Relaxed structures: I41/amd Sn(110) on I4/mmm Gd2BiO2(101)

8 cells of Sn(110) on 4 of Gd2BiO2(101), with [1-11] along [13-1]; the film is strained by +4.8% and −0.9% in the plane and −1.1% along its normal. The learned potential PET-MAD placed the film on the substrate, for up to three pairs of terminations. DFT then relaxed up to 6 Å on each side of the interface, with the rest of the substrate held and the rest of the film rigid, and the same atoms of each slab alone.

The interface (Bi16Gd32O32Sn48), relaxed in r2SCAN+rVV10:
128
Lattice="-5.8231 7.029 0 -9.7052 -7.029 0 0 0 38.4" pbc="T T F"
Bi -9.711 -3.039 6.694
Bi -5.829 -3.039 6.694
Bi -7.77 3.99 6.694
Bi -3.888 3.99 6.694
O -9.709 -6.624 6.837
O -11.65 0.404 6.837
O -7.768 0.405 6.837
O -3.886 0.405 6.837
Gd -13.594 1.353 7.113
Gd -9.711 1.353 7.113
Gd -5.829 1.353 7.113
Gd -1.947 1.353 7.113
Gd -11.65 -1.055 8.462
Gd -7.768 -1.055 8.462
Gd -3.886 -1.055 8.462
Gd -5.827 5.974 8.462
O -13.591 0.004 8.794
O -9.709 0.004 8.794
O -5.826 0.004 8.794
O -1.944 0.004 8.794
Bi -9.701 -3.853 9.689
Bi -5.819 -3.853 9.689
Bi -7.76 3.176 9.689
Bi -3.878 3.176 9.689
O -11.648 -0.557 10.646
O -7.766 -0.557 10.646
O -3.884 -0.557 10.646
O -5.825 6.472 10.646
Gd -13.591 0.499 10.969
Gd -9.709 0.499 10.969
Gd -5.827 0.499 10.969
Gd -1.944 0.499 10.969
Gd -11.646 -2.186 12.166
Gd -7.764 -2.186 12.166
Gd -3.882 -2.186 12.166
Gd -5.823 4.843 12.166
O -13.587 -1.102 12.478
O -9.705 -1.102 12.478
O -5.823 -1.102 12.478
O -1.941 -1.102 12.478
Bi -9.705 -4.885 13.411
Bi -11.646 2.144 13.411
Bi -7.764 2.144 13.411
Bi -3.882 2.144 13.411
O -11.646 -1.638 14.343
O -7.764 -1.638 14.343
O -3.882 -1.638 14.343
O -5.823 5.391 14.343
Gd -13.587 -0.555 14.655
Gd -9.705 -0.555 14.655
Gd -5.823 -0.555 14.655
Gd -1.941 -0.555 14.655
Gd -11.64 -3.316 15.813
Gd -7.76 -3.334 15.817
Gd -9.706 3.747 15.899
Gd -5.815 3.768 15.889
O -9.691 -2.252 16.199
O -13.563 -2.205 16.223
O -5.833 -2.224 16.215
O -7.772 4.828 16.238
Bi -9.575 -6.103 17.159
Bi -4.144 0.968 17.212
Bi -11.28 0.934 17.379
Bi -7.944 0.967 17.365
O -11.644 -2.855 18.046
O -7.737 -2.893 18.051
O -3.888 -2.768 18.141
O -5.806 4.307 18.102
Gd -9.68 -1.858 18.396
Gd -13.544 -1.72 18.412
Gd -5.845 -1.743 18.395
Gd -7.769 5.359 18.422
Gd -1.98 2.354 19.253
Gd -7.708 -4.585 19.449
Gd -5.872 2.667 19.596
O -9.722 -3.717 19.847
Gd -9.601 2.73 19.775
O -3.853 3.58 19.914
O -5.854 -3.445 20.013
O -7.713 3.749 19.977
Sn -7.625 -0.005 20.746
Sn -4.145 -0.063 20.99
Sn -10.648 -0.141 21.274
Sn -13.655 -0.006 21.513
Sn -1.16 -0.366 21.566
Sn -10.225 -3.023 21.847
Sn -6.116 -2.393 21.911
Sn -3.397 2.952 22.026
Sn -7.907 -4.488 23.221
Sn -7.182 4.455 23.54
Sn -9.96 3.114 23.588
Sn -13.845 -1.794 23.745
Sn -7.405 -0.079 23.813
Sn -10.781 -5.57 23.894
Sn -4.364 0.579 23.913
Sn -10.484 -0.843 24.188
Sn -5.41 -1.891 25.526
Sn -11.906 1.287 25.482
Sn -11.916 -3.291 25.569
Sn -8.492 -2.57 25.611
Sn -5.479 2.748 25.635
Sn -2.337 -0.832 25.698
Sn -14.735 0.088 25.824
Sn -8.397 1.845 25.78
Sn -9.03 -4.72 27.791
Sn -5.876 -3.842 27.791
Sn -11.941 -1.206 27.791
Sn -8.787 -0.327 27.791
Sn -5.633 0.551 27.791
Sn -2.479 1.43 27.791
Sn -8.545 4.066 27.791
Sn -5.39 4.945 27.791
Sn -10.499 -2.97 29.836
Sn -7.345 -2.092 29.836
Sn -4.191 -1.213 29.836
Sn -1.036 -0.335 29.836
Sn -13.41 0.544 29.836
Sn -10.256 1.423 29.836
Sn -7.102 2.301 29.836
Sn -3.948 3.18 29.836
Sn -10.609 -5.172 31.823
Sn -7.455 -4.293 31.823
Sn -13.521 -1.657 31.823
Sn -10.366 -0.778 31.823
Sn -7.212 0.1 31.823
Sn -4.058 0.979 31.823
Sn -10.124 3.615 31.823
Sn -6.97 4.493 31.823

The strained slab of I41/amd Sn(110) alone (Sn48), relaxed in r2SCAN+rVV10:
48
Lattice="-5.8231 7.029 0 -9.7052 -7.029 0 0 0 25.6" pbc="T T F"
Sn -3.303 0.605 6.7
Sn -13.671 0.48 8.185
Sn -8.466 0.06 8.294
Sn -1.018 -0.118 8.373
Sn -9.793 -3.334 8.487
Sn -5.489 -0.365 8.46
Sn -2.94 2.863 8.537
Sn -8.755 2.637 9.701
Sn -5.371 -2.896 9.822
Sn -13.621 -1.745 10.228
Sn -7.673 -4.541 10.376
Sn -10.565 -1.053 10.351
Sn -6.878 4.691 10.404
Sn -4.209 1.055 10.671
Sn -10.764 -5.37 10.765
Sn -7.495 -0.338 11.141
Sn -2.519 -0.796 12.446
Sn -11.723 0.889 12.415
Sn -12.203 -3.365 12.507
Sn -9.102 -2.628 12.458
Sn -14.707 0.032 12.537
Sn -5.695 2.745 12.521
Sn -5.331 -1.825 12.552
Sn -8.738 1.913 12.554
Sn -9.018 -4.771 14.601
Sn -5.864 -3.892 14.601
Sn -11.93 -1.256 14.601
Sn -8.776 -0.378 14.601
Sn -5.622 0.501 14.601
Sn -2.467 1.38 14.601
Sn -8.533 4.016 14.601
Sn -5.379 4.894 14.601
Sn -10.487 -3.021 16.646
Sn -7.333 -2.142 16.646
Sn -4.179 -1.264 16.646
Sn -1.025 -0.385 16.646
Sn -13.399 0.494 16.646
Sn -10.245 1.372 16.646
Sn -7.091 2.251 16.646
Sn -3.936 3.13 16.646
Sn -10.597 -5.222 18.633
Sn -7.443 -4.343 18.633
Sn -13.509 -1.708 18.633
Sn -10.355 -0.829 18.633
Sn -7.201 0.05 18.633
Sn -4.046 0.928 18.633
Sn -10.112 3.564 18.633
Sn -6.958 4.443 18.633

The interface (Bi16Gd32O32Sn48), relaxed in r2SCAN+rVV10:
128
Lattice="-5.8231 7.029 0 -9.7052 -7.029 0 0 0 38.4" pbc="T T F"
Gd -11.645 -1.586 6.633
Gd -7.762 -1.586 6.633
Gd -3.88 -1.586 6.633
O -13.588 -0.635 6.568
O -9.705 -0.635 6.568
O -5.823 -0.635 6.568
O -1.941 -0.634 6.568
Gd -5.821 5.443 6.633
Bi -9.71 -4.077 7.918
Bi -5.828 -4.077 7.918
Bi -7.769 2.952 7.918
Bi -3.887 2.952 7.918
O -11.647 -0.728 8.538
O -7.765 -0.728 8.538
O -3.883 -0.728 8.538
O -5.824 6.301 8.538
Gd -13.59 0.32 8.693
Gd -9.707 0.32 8.693
Gd -5.825 0.32 8.693
Gd -1.943 0.32 8.693
Gd -11.647 -2.233 10.194
Gd -7.765 -2.233 10.194
Gd -3.883 -2.233 10.194
Gd -5.824 4.796 10.194
O -13.588 -1.104 10.402
O -9.706 -1.104 10.402
O -5.824 -1.104 10.402
O -1.942 -1.104 10.402
Bi -9.705 -4.885 11.338
Bi -11.646 2.144 11.338
Bi -7.764 2.144 11.338
Bi -3.882 2.144 11.338
O -11.646 -1.638 12.271
O -7.764 -1.638 12.271
O -3.882 -1.638 12.271
O -5.823 5.391 12.271
Gd -13.587 -0.555 12.582
Gd -9.705 -0.555 12.582
Gd -5.823 -0.555 12.582
Gd -1.941 -0.555 12.582
Gd -11.646 -3.258 13.825
Gd -7.764 -3.258 13.825
Gd -9.705 3.771 13.825
Gd -5.823 3.771 13.825
O -13.587 -2.174 14.136
O -9.705 -2.174 14.136
O -5.823 -2.174 14.136
O -7.764 4.854 14.136
Bi -3.904 1.143 14.907
Bi -11.626 1.151 14.895
Bi -9.81 -5.899 14.994
Bi -7.665 1.125 14.98
O -7.762 -2.662 16.009
O -3.879 -2.738 16.011
O -11.665 -2.633 16.01
O -5.815 4.295 16.016
Gd -13.619 -1.561 16.274
Gd -5.804 -1.645 16.343
Gd -9.709 -1.502 16.257
Gd -7.748 5.407 16.27
Gd -9.686 2.73 17.611
Gd -7.834 -4.189 17.654
Gd -5.805 2.805 17.703
Gd -11.636 -4.061 17.76
O -9.706 -2.99 17.899
O -7.752 3.886 17.928
O -5.808 -3.204 18.024
O -3.92 3.973 17.972
Bi -3.638 0.228 18.296
Bi -9.852 -6.805 18.505
Bi -11.89 0.196 18.471
Bi -7.739 0.169 18.548
O -7.941 -3.662 19.81
O -9.554 3.224 19.831
O -11.598 -3.303 19.867
O -5.829 3.539 19.918
Gd -9.634 -2.335 20.019
Gd -7.824 4.604 19.998
Gd -13.532 -2.385 20.085
Gd -5.883 -3.287 20.307
Sn -4.708 -0.271 21.001
Sn -8.93 1.457 21.212
Sn -11.796 0.536 21.455
Sn -5.798 6.857 21.59
Sn -5.967 2.244 21.744
Sn -7.259 -1.152 22.322
Sn -2.535 -0.048 23.015
Sn -8.247 -5.251 23.116
Sn -3.324 2.762 23.093
Sn -10.242 -3.142 23.259
Sn -9.04 3.888 23.38
Sn -12.775 -1.223 23.704
Sn -9.618 -0.227 23.946
Sn -6.069 4.699 23.867
Sn -6.109 -3.402 24.035
Sn -6.087 0.586 24.45
Sn -8.025 -2.045 25.846
Sn -4.363 -1.346 25.806
Sn -1.443 -0.323 25.836
Sn -7.967 2.418 25.769
Sn -14.011 0.586 25.86
Sn -11.005 1.449 25.933
Sn -4.369 3.113 25.854
Sn -11.094 -3.027 26.006
Sn -11.091 -5.172 27.948
Sn -7.937 -4.293 27.948
Sn -4.783 -3.414 27.948
Sn -14.003 -1.657 27.948
Sn -10.848 -0.778 27.948
Sn -7.694 0.1 27.948
Sn -4.54 0.979 27.948
Sn -7.452 4.493 27.948
Sn -9.649 -6.936 29.993
Sn -12.56 -3.422 29.993
Sn -9.406 -2.543 29.993
Sn -6.252 -1.665 29.993
Sn -3.098 -0.786 29.993
Sn -12.318 0.971 29.993
Sn -9.163 1.85 29.993
Sn -6.009 2.729 29.993
Sn -9.516 -4.744 31.98
Sn -6.362 -3.866 31.98
Sn -12.428 -1.23 31.98
Sn -9.273 -0.351 31.98
Sn -6.119 0.527 31.98
Sn -2.965 1.406 31.98
Sn -9.031 4.042 31.98
Sn -5.876 4.921 31.98

The interface (Bi16Gd32O32Sn48), relaxed in r2SCAN+rVV10:
128
Lattice="-5.8231 7.029 0 -9.7052 -7.029 0 0 0 40.32" pbc="T T F"
O -9.709 -6.396 7.161
O -11.65 0.633 7.161
O -7.768 0.633 7.161
O -3.886 0.632 7.161
Gd -7.768 -5.473 7.61
Gd -9.709 1.556 7.61
Gd -5.827 1.556 7.61
Gd -1.945 1.556 7.61
Gd -11.649 -0.977 8.785
Gd -7.767 -0.977 8.785
Gd -3.885 -0.977 8.785
Gd -5.826 6.052 8.785
O -13.591 0.037 9.059
O -9.709 0.037 9.059
O -5.827 0.037 9.059
O -1.945 0.037 9.059
Bi -9.721 -3.657 9.67
Bi -5.839 -3.657 9.67
Bi -7.78 3.372 9.67
Bi -3.898 3.372 9.67
O -11.648 -0.486 10.899
O -7.766 -0.486 10.899
O -3.884 -0.486 10.899
O -5.825 6.543 10.899
Gd -13.59 0.564 11.301
Gd -9.708 0.564 11.301
Gd -5.826 0.564 11.301
Gd -1.944 0.564 11.301
Gd -11.646 -2.186 12.411
Gd -7.764 -2.186 12.411
Gd -3.882 -2.186 12.411
Gd -5.823 4.843 12.411
O -13.587 -1.102 12.722
O -9.705 -1.102 12.722
O -5.823 -1.102 12.722
O -1.941 -1.102 12.722
Bi -9.705 -4.885 13.655
Bi -11.646 2.144 13.655
Bi -7.764 2.144 13.655
Bi -3.882 2.144 13.655
O -11.646 -1.638 14.588
O -7.764 -1.638 14.588
O -3.882 -1.638 14.588
O -5.823 5.391 14.588
Gd -13.587 -0.555 14.899
Gd -9.705 -0.555 14.899
Gd -5.823 -0.555 14.899
Gd -1.941 -0.555 14.899
Gd -7.761 -3.291 16.137
Gd -9.708 3.728 16.119
Gd -5.827 3.741 16.139
Gd -11.644 -3.279 16.158
O -13.589 -2.191 16.428
O -9.694 -2.191 16.433
O -5.822 -2.202 16.427
O -7.775 4.825 16.419
Bi -3.864 1.095 17.447
Bi -9.659 -5.929 17.478
Bi -11.619 1.072 17.53
Bi -7.757 1.069 17.512
O -7.746 -2.768 18.317
O -3.895 -2.788 18.293
O -11.638 -2.699 18.316
O -5.844 4.311 18.294
Gd -9.673 -1.655 18.631
Gd -5.807 -1.695 18.641
Gd -13.612 -1.624 18.616
Gd -7.804 5.352 18.628
Gd -7.771 -4.181 20.029
Gd -11.658 -4.095 20.044
Gd -9.719 2.822 19.997
Gd -5.819 2.902 20.006
O -9.675 -3.165 20.235
O -7.798 3.839 20.243
O -3.899 3.907 20.198
O -5.823 -3.207 20.275
Bi -3.908 0.217 20.627
Bi -11.637 0.085 20.699
Bi -7.664 0.162 20.747
Bi -0.194 0.171 20.678
Sn -11.438 -2.658 23.059
Sn -8.366 -1.95 23.083
Sn -7.937 2.481 23.06
Sn -5.224 -1.018 23.247
Sn -11.021 1.701 23.223
Sn -4.911 3.412 23.173
Sn -1.988 -0.168 23.312
Sn -14.141 0.815 23.272
Sn -8.783 0.276 25.038
Sn -2.633 2.166 25.016
Sn -9.282 -4.092 25.136
Sn -6.181 -3.21 25.131
Sn -11.934 -0.628 25.118
Sn -5.707 1.234 25.12
Sn -8.799 4.628 25.128
Sn -5.514 5.57 25.074
Sn -3.916 -0.328 27.098
Sn -0.829 0.546 27.087
Sn -13.14 1.392 27.126
Sn -9.998 2.263 27.086
Sn -6.792 3.191 27.104
Sn -3.661 4.096 27.141
Sn -10.18 -2.088 27.186
Sn -7.11 -1.185 27.179
Sn -10.507 -4.294 29.233
Sn -7.353 -3.415 29.233
Sn -4.199 -2.537 29.233
Sn -13.419 -0.78 29.233
Sn -10.264 0.099 29.233
Sn -7.11 0.978 29.233
Sn -3.956 1.856 29.233
Sn -6.868 5.371 29.233
Sn -9.065 -6.059 31.278
Sn -11.976 -2.544 31.278
Sn -8.822 -1.666 31.278
Sn -5.668 -0.787 31.278
Sn -2.514 0.092 31.278
Sn -11.733 1.849 31.278
Sn -8.579 2.728 31.278
Sn -5.425 3.606 31.278
Sn -8.932 -3.867 33.265
Sn -5.778 -2.988 33.265
Sn -11.844 -0.352 33.265
Sn -8.689 0.526 33.265
Sn -5.535 1.405 33.265
Sn -2.381 2.284 33.265
Sn -8.447 4.92 33.265
Sn -5.293 5.798 33.265
